Relaxed point defects in Bi2TeO6 (Cmce)

Each is one defect in a periodic cell, named by the atoms that it adds and removes. Nearby atoms may have rearranged, and its site needn't be the most stable one. Unless it was free, the lattice is the bulk crystal's, which may come from another functional.

Ca in place of one Bi atom (Bi15CaO48Te8, charge -1), loosely relaxed in r2SCAN:
72
Lattice="2.6933 -8.3323 5.3858 2.6933 -8.3323 -5.3858 8.0799 8.3323 0" pbc="T T T"
Te 10.769 0.004 -5.379
Bi 5.373 -5.439 -5.283
O 9.166 -0.376 -4.298
O 6.766 -4.188 -4.03
O 3.793 -8.747 -3.783
O 5.283 -6.505 -3.069
O 7.975 1.852 -3.077
Bi 8.125 -5.443 -2.77
Te 5.385 -8.333 -2.697
Ca 2.703 -5.563 -2.746
Te 8.076 0.026 -2.701
Bi 5.338 -2.935 -2.636
Bi 10.791 -2.875 -2.626
O 5.448 -10.155 -2.303
O 8.202 -1.795 -2.295
O 6.967 -7.924 -1.594
O 4.282 0.363 -1.604
O 9.685 0.508 -1.631
O 4.052 -12.486 -1.362
O 6.752 -4.163 -1.355
O 4.059 -4.183 -1.321
O 9.438 -4.132 -1.348
O 9.404 4.153 -1.328
O 4.267 -7.913 -1.105
O 9.661 -7.927 -1.097
O 6.978 0.396 -1.096
O 8.156 -10.157 -0.387
O 5.469 -1.834 -0.359
O 10.786 -1.795 -0.413
O 8.118 6.507 -0.366
Bi 2.688 -2.928 -0.107
Bi 8.068 -2.873 -0.081
Bi 5.392 -11.257 -0.008
Te 2.685 -8.306 -0.01
Te 8.08 -8.332 0
Te 5.386 -0.004 0
Bi 5.397 -5.444 0.053
Bi 10.818 -5.434 0.095
Bi 8.107 2.884 0.052
O 5.33 -14.849 0.429
O 2.632 -6.475 0.371
O 8.009 -6.505 0.384
O 5.318 1.828 0.368
O 6.492 -8.74 1.097
O 3.798 -0.391 1.096
O 9.171 -0.361 1.078
O 6.778 -12.483 1.307
O 1.362 -4.193 1.349
O 6.725 -4.171 1.347
O 9.409 -4.181 1.346
O 12.089 -4.147 1.313
O 6.755 4.163 1.336
O 4.043 -4.196 1.353
O 3.79 -8.72 1.582
O 9.187 -8.738 1.596
O 6.486 -0.376 1.607
O 5.325 -6.513 2.317
O 8.014 1.845 2.324
Bi 2.703 -5.458 2.628
Bi 8.075 -5.449 2.613
Te 5.38 -8.343 2.69
Bi 10.814 -2.918 2.749
Te 8.077 0.014 2.694
Bi 5.36 -2.878 2.765
O 5.422 -10.181 3.048
O 8.142 -1.816 3.065
O 9.663 0.41 3.793
O 4.028 -4.163 4.025
O 9.412 -4.16 4.033
O 6.719 -4.136 4.036
O 4.274 -7.943 4.284
Bi 8.073 -2.877 5.299

Ca in place of one Bi atom (Bi15CaO48Te8, charge +1), loosely relaxed in r2SCAN:
72
Lattice="2.6933 -8.3323 5.3858 2.6933 -8.3323 -5.3858 8.0799 8.3323 0" pbc="T T T"
Bi 8.045 -2.881 -5.338
O 9.144 -0.225 -4.357
O 6.743 -4.224 -4.017
O 9.419 -4.222 -3.995
O 3.795 -8.786 -3.78
O 5.297 -6.499 -3.087
O 7.785 1.786 -3.013
Te 5.387 -8.32 -2.674
Ca 2.912 -5.791 -2.722
Bi 8.041 -5.481 -2.728
Bi 5.275 -2.964 -2.671
Te 8.081 -0.03 -2.711
Bi 10.763 -2.89 -2.568
O 8.334 -1.866 -2.404
O 9.312 4.11 -2.412
O 5.465 -10.136 -2.249
O 6.96 -7.87 -1.564
O 4.333 0.441 -1.585
O 9.66 0.498 -1.634
O 6.72 -12.462 -1.357
O 3.978 -4.19 -1.284
O 6.693 -4.187 -1.343
O 9.398 -4.19 -1.311
O 6.743 4.269 -1.283
O 4.211 -7.82 -1.159
O 12.102 -4.174 -1.242
O 9.667 -7.893 -1.134
O 7.048 0.083 -1.026
O 8.098 -10.142 -0.383
O 10.826 -1.787 -0.42
O 8.045 6.508 -0.389
O 5.258 -1.885 -0.305
Bi 8.031 -2.9 -0.111
Bi 5.436 -11.228 -0.016
Te 2.688 -8.303 -0.007
Te 8.092 -8.316 0.011
Bi 2.943 -2.74 -0.031
Te 5.404 -0.027 0.006
Bi 8.024 -13.783 0.057
Bi 5.382 -5.432 0.112
Bi 10.675 -5.503 0.183
Bi 7.992 2.828 0.15
O 5.465 -14.838 0.388
O 2.593 -6.483 0.392
O 8.132 -6.488 0.417
O 5.519 1.811 0.351
O 6.482 -8.629 1.065
O 3.796 -0.35 1.116
O 9.219 -0.445 1.134
O 1.365 -4.157 1.2
O 6.773 -12.511 1.306
O 6.736 -4.164 1.363
O 4.059 -4.11 1.377
O 9.392 -4.12 1.375
O 12.139 -4.277 1.485
O 9.207 -8.852 1.571
O 3.836 -8.714 1.573
O 6.505 -0.459 1.607
O 8.021 1.842 2.246
O 5.304 -6.472 2.385
Bi 2.667 -5.403 2.606
Te 5.412 -8.318 2.695
Bi 8.077 -5.417 2.68
Te 8.082 0.019 2.691
Bi 5.415 -2.841 2.812
Bi 10.47 -2.617 2.777
O 5.577 -10.146 3.052
O 8.169 -1.809 3.129
O 9.689 0.446 3.754
O 6.732 -4.111 4.08
O 4.331 -8.05 4.309
Te 2.71 -8.317 5.381

Ca in place of one Bi atom (Bi15CaO48Te8, charge +3), loosely relaxed in r2SCAN:
72
Lattice="2.6933 -8.3323 5.3858 2.6933 -8.3323 -5.3858 8.0799 8.3323 0" pbc="T T T"
O 9.287 -0.487 -4.307
O 6.459 -4.166 -4.053
O 9.251 -4.208 -4.011
O 3.921 -8.835 -3.812
O 5.332 -6.492 -3.08
O 8.031 1.767 -3.129
Bi 7.776 -5.437 -2.756
Te 5.463 -8.323 -2.708
Te 8.141 -0.041 -2.731
Bi 5.069 -2.87 -2.566
Bi 10.555 -2.896 -2.62
Ca 2.932 -6.095 -2.482
O 5.602 -10.155 -2.304
O 1.444 -4.168 -2.316
O 8.272 -1.882 -2.343
O 2.873 -1.751 -2.23
O 7.012 -7.868 -1.563
O 9.744 0.392 -1.631
O 4.391 0.464 -1.578
O 6.669 -12.431 -1.315
O 9.27 -4.236 -1.343
O 6.576 -4.127 -1.346
O 12.025 -4.138 -1.316
O 4.29 -7.901 -1.176
O 3.86 -4.171 -1.23
O 9.737 -7.887 -1.121
O 7.097 0.272 -1.076
O 8.28 6.513 -0.481
O 8.181 -10.15 -0.421
O 10.93 -1.823 -0.398
O 5.442 -1.851 -0.345
Bi 5.271 -11.069 -0.238
Bi 7.932 -2.88 -0.103
Bi 7.809 -13.812 0.002
Bi 10.544 -11.224 0.04
Te 2.748 -8.335 0.014
Te 8.134 -8.335 0.012
Bi 10.463 -5.592 0.023
Te 0.074 -0.004 -0.003
Te 5.476 0.002 -0.019
Bi 5.285 -5.42 0.139
Bi 2.746 -2.763 0.082
Bi 7.801 2.826 0.12
O 2.696 -6.495 0.325
O 8.236 -6.486 0.383
O 5.554 1.842 0.361
O 5.47 -14.887 0.503
O 6.565 -8.679 1.093
O 9.285 -0.449 1.146
O 3.884 -0.347 1.099
O 9.356 4.19 1.166
O 6.737 -4.179 1.346
O 9.478 -4.145 1.348
O 6.379 -12.469 1.416
O 4.003 -4.11 1.414
O 9.263 -8.844 1.557
O 3.9 -8.7 1.581
O 6.577 -0.422 1.604
O 4.512 -12.673 1.793
O 8.129 1.872 2.263
O 5.458 -6.441 2.352
Bi 2.498 -5.405 2.579
Te 5.461 -8.276 2.712
Bi 8.045 -5.413 2.678
Te 8.129 0.045 2.686
Bi 5.371 -2.874 2.779
Bi 10.381 -2.558 2.762
O 8.243 -1.798 3.117
O 9.729 0.436 3.786
O 6.687 -4.194 4.045
O 9.429 -4.042 4.074
O 4.348 -7.851 4.276

Ca in place of one Bi atom (Bi15CaO48Te8, charge +2, atomic moments summing to 0.9 μB), loosely relaxed in r2SCAN:
72
Lattice="2.6933 -8.3323 5.3858 2.6933 -8.3323 -5.3858 8.0799 8.3323 0" pbc="T T T"
Te 10.735 -0.018 -5.365
O 9.156 -0.538 -4.261
O 6.555 -4.19 -4.061
O 9.348 -4.153 -4.057
O 3.794 -8.801 -3.796
O 5.275 -6.485 -3.171
Te 5.387 -8.3 -2.759
Bi 7.99 -5.439 -2.783
Te 8.037 -0.018 -2.718
Bi 10.75 -2.908 -2.634
Ca 2.811 -5.972 -2.453
Bi 5.404 -2.823 -2.469
O 5.467 -10.14 -2.351
O 8.034 -1.829 -2.25
O 6.941 -7.853 -1.618
O 4.248 0.438 -1.596
O 9.634 0.447 -1.63
O 9.423 -4.23 -1.37
O 4.038 -12.442 -1.253
O 6.759 -12.434 -1.286
O 4.111 -4.207 -1.302
O 6.776 -4.11 -1.331
O 9.407 4.12 -1.324
O 4.217 -7.846 -1.195
O 9.686 -8.029 -1.075
O 6.92 0.492 -1.127
O 7.959 -10.14 -0.398
O 5.487 -1.81 -0.4
O 10.861 -1.785 -0.41
O 8.104 6.474 -0.391
Bi 5.425 -10.94 -0.288
Bi 10.7 -5.623 -0.108
Bi 2.713 -2.958 -0.11
Bi 2.875 2.736 -0.094
Te 8.052 -8.314 -0.014
Bi 8.192 -2.895 -0.035
Te 5.374 0.029 -0.021
Te 10.749 0.03 0
Bi 5.447 -5.443 0.111
Bi 8.115 2.892 0.102
O 2.605 -6.454 0.325
O 8.169 -6.462 0.303
O 5.177 1.874 0.338
O 5.229 -14.909 0.508
O 9.141 -0.337 1.044
O 6.421 -8.532 1.054
O 3.793 -0.417 1.064
O 6.865 -4.183 1.341
O 9.693 -4.226 1.311
O 6.118 -12.513 1.431
O 4.093 -4.179 1.393
O 9.429 4.15 1.405
O 4.754 -12.542 1.503
O 9.116 -8.781 1.59
O 3.761 -8.667 1.594
O 6.454 -0.319 1.582
O 10.672 -6.541 2.209
O 5.236 -6.44 2.412
O 7.989 1.851 2.392
Bi 8.285 -5.47 2.58
Te 5.344 -8.292 2.707
Bi 2.751 -5.436 2.697
Bi 5.469 -2.914 2.748
Te 8.073 0 2.676
Bi 10.816 -2.831 2.913
O 8.161 -1.848 2.995
O 5.435 -10.12 3.062
O 9.649 0.376 3.791
O 6.775 -4.229 4.016
O 9.424 -4.111 4.036
O 4.245 -7.931 4.321
Bi 8.036 -2.889 5.326
